Relaxed point defects in SnYZr2 (P4/mmm)

Each is one defect in a periodic cell, named by the atoms that it adds and removes. Nearby atoms may have rearranged, and its site needn't be the most stable one. Unless it was free, the lattice is the bulk crystal's, which may come from another functional.

One Y vacancy (Sn12Y11Zr24), relaxed in r2SCAN:
47
Lattice="4.5839 -4.5839 9.1648 -9.1678 9.1678 0 0 -13.7517 0" pbc="T T T"
Sn -4.583 -9.166 0
Y -2.292 -6.876 0
Sn -9.159 -4.574 0
Sn -4.594 -4.575 0.001
Sn -0.001 -4.585 0
Y -2.279 -2.298 -0.001
Sn -9.158 -0.009 0.001
Sn -4.592 -0.01 0
Y -6.878 2.307 0
Y -2.304 2.298 -0.001
Y -6.874 6.861 0
Zr 0.074 -11.462 2.161
Zr -6.874 -4.51 2.174
Zr -4.658 -2.29 2.161
Zr -6.878 -0.074 2.174
Zr -2.274 -9.178 2.289
Zr -4.596 -6.852 2.291
Zr 0.012 -6.899 2.291
Zr -2.309 -4.574 2.289
Zr 0.018 -2.273 2.283
Zr -2.292 0 2.276
Zr -4.602 2.273 2.283
Zr -6.876 4.584 2.295
Sn 0.009 -13.741 4.555
Y -2.286 -11.453 4.574
Sn -4.575 -9.157 4.609
Sn 0 -9.168 4.582
Y -6.87 -6.869 4.591
Y -2.292 -6.876 4.594
Y 2.286 -6.882 4.591
Sn -4.584 -4.584 4.582
Sn -0.009 -4.595 4.609
Y -6.876 -2.292 4.571
Y -2.297 -2.298 4.574
Sn -4.593 -0.011 4.555
Zr 2.31 -13.762 6.875
Zr -0.013 -11.435 6.874
Zr 2.274 -9.157 6.875
Zr 2.292 -4.584 6.888
Zr -4.571 -2.316 6.874
Zr -0.019 -2.312 6.881
Zr -2.292 0 6.87
Zr -4.565 2.312 6.881
Zr -2.289 -9.095 6.992
Zr -4.511 -6.877 7.004
Zr -0.073 -6.874 7.004
Zr -2.295 -4.657 6.992

One Zr vacancy (Sn12Y12Zr23, net moment 2.1 μB), relaxed in r2SCAN:
47
Lattice="4.5839 -4.5839 9.1648 -9.1678 9.1678 0 0 -13.7517 0" pbc="T T T"
Sn -4.527 -9.208 0.013
Y -2.321 -6.826 0.031
Sn -4.641 -4.544 0.013
Sn -4.584 0 0.033
Y -6.847 6.826 0.031
Y -2.114 -11.484 0.184
Y -7.054 -2.267 0.184
Zr -2.239 -9.099 2.291
Zr -4.584 -6.876 2.291
Zr 0.012 -6.749 2.291
Zr -6.928 -4.652 2.291
Zr -2.294 -4.524 2.291
Zr -0.012 -2.418 2.291
Zr -4.591 -2.264 2.291
Zr -2.235 -0.136 2.291
Zr -6.932 0.136 2.291
Zr -4.577 2.264 2.291
Zr -6.873 4.524 2.291
Y -2.114 -11.484 4.399
Y 2.114 -11.435 4.399
Sn -4.584 0 4.55
Sn -4.527 -9.208 4.569
Sn -0.026 -9.059 4.623
Y -2.321 -6.826 4.551
Sn 0 -4.584 4.64
Sn -4.641 -4.544 4.569
Sn 0.026 -0.108 4.623
Y -6.847 6.826 4.551
Y 2.292 -6.852 4.673
Y -2.292 -2.316 4.673
Zr 2.228 -9.183 6.842
Zr -4.695 -2.257 6.814
Zr -2.228 0.016 6.842
Zr -4.473 2.257 6.814
Zr 2.292 -13.752 6.874
Zr 0 -11.46 6.877
Zr -2.292 -9.168 6.874
Zr -4.584 -6.876 6.87
Zr -0.111 -6.841 6.933
Zr -2.356 -4.599 6.905
Zr 2.356 -4.568 6.905
Zr 0.111 -2.327 6.933
Sn 4.558 -13.643 9.125
Y 2.292 -6.9 9.074
Y -2.292 -2.268 9.074
Sn -4.584 0 9.108
Sn -4.558 4.476 9.125

One Sn vacancy (Sn11Y12Zr24), relaxed in r2SCAN:
47
Lattice="4.5839 -4.5839 9.1648 -9.1678 9.1678 0 0 -13.7517 0" pbc="T T T"
Sn -0.006 -9.217 0
Y -2.281 -6.867 0
Y -6.9 -6.833 0
Sn -4.609 -4.57 0
Y -6.903 -2.322 0
Y -2.265 -2.262 0
Sn -4.559 -0.014 0
Y -2.267 2.249 0
Y -6.886 2.283 0
Sn -9.162 4.633 0
Sn -4.584 4.584 0
Zr -2.302 -9.173 2.285
Zr -4.581 -6.878 2.287
Zr 0 -6.876 2.27
Zr -2.301 -4.573 2.284
Zr -4.584 -2.292 2.304
Zr -6.867 -0.011 2.284
Zr -4.587 2.294 2.287
Zr -6.866 4.589 2.285
Zr 0 -11.393 2.36
Zr -6.798 -4.576 2.362
Zr 0 -2.359 2.36
Zr -2.37 -0.008 2.362
Sn 0 0 4.545
Y 2.291 -11.461 4.602
Sn 0.009 -9.161 4.575
Y -2.293 -6.878 4.564
Sn -4.575 -4.577 4.59
Sn -0.009 -4.59 4.575
Y -2.291 -2.29 4.602
Y 2.292 -2.292 4.583
Sn -4.592 -0.007 4.59
Y -6.874 2.294 4.564
Y -2.292 2.292 4.583
Sn -4.584 4.584 4.623
Zr -2.21 -9.16 6.803
Zr -4.585 -6.804 6.806
Zr 2.21 -4.592 6.803
Zr -4.583 2.22 6.806
Zr 2.282 -13.756 6.88
Zr 0.003 -11.463 6.879
Zr 2.282 -9.157 6.881
Zr 0 -6.876 6.862
Zr -2.282 -4.594 6.881
Zr -4.584 -2.292 6.895
Zr -0.003 -2.289 6.879
Zr -2.282 0.004 6.88
